Relaxed crystal structures

Zr3Sn (Cmcm), relaxed in r2SCAN:
{"group": "Cmcm", "cell": {"a": 6.709, "b": 10.293, "c": 5.178}, "sites": [["Zr", "4c", 0, 0.1311, 0.25], ["Zr", "8g", 0.2269, 0.4032, 0.25], ["Sn", "4c", 0, 0.6693, 0.25]]}

ScZr5Sn2 (I4/mmm), relaxed in r2SCAN:
{"group": "I4/mmm", "cell": {"a": 6.287, "c": 9.006}, "sites": [["Sc", "2a", 0, 0, 0], ["Zr", "2b", 0, 0, 0.5], ["Sn", "4c", 0, 0.5, 0], ["Zr", "8f", 0.25, 0.25, 0.25]]}

Zr2SnB2 (P-6m2), relaxed in r2SCAN:
{"group": "P-6m2", "cell": {"a": 3.248, "c": 8.277}, "sites": [["Zr", "2h", "1/3", "2/3", 0.2968], ["Sn", "1a", 0, 0, 0], ["B", "1b", 0, 0, 0.5], ["B", "1f", "2/3", "1/3", 0.5]]}

Zr2SnB2 (Cmmm), relaxed in r2SCAN:
{"group": "Cmmm", "cell": {"a": 3.122, "b": 14.89, "c": 3.382}, "sites": [["Sn", "2a", 0, 0, 0], ["Zr", "4j", 0, 0.3465, 0.5], ["B", "4i", 0, 0.2284, 0]]}

Zr2SnB2 (R-3m), relaxed in r2SCAN:
{"group": "R-3m", "cell": {"a": 3.249, "c": 24.983}, "sites": [["Sn", "3a", 0, 0, 0], ["Zr", "6c", 0, 0, 0.4332], ["B", "6c", 0, 0, 0.1669]]}
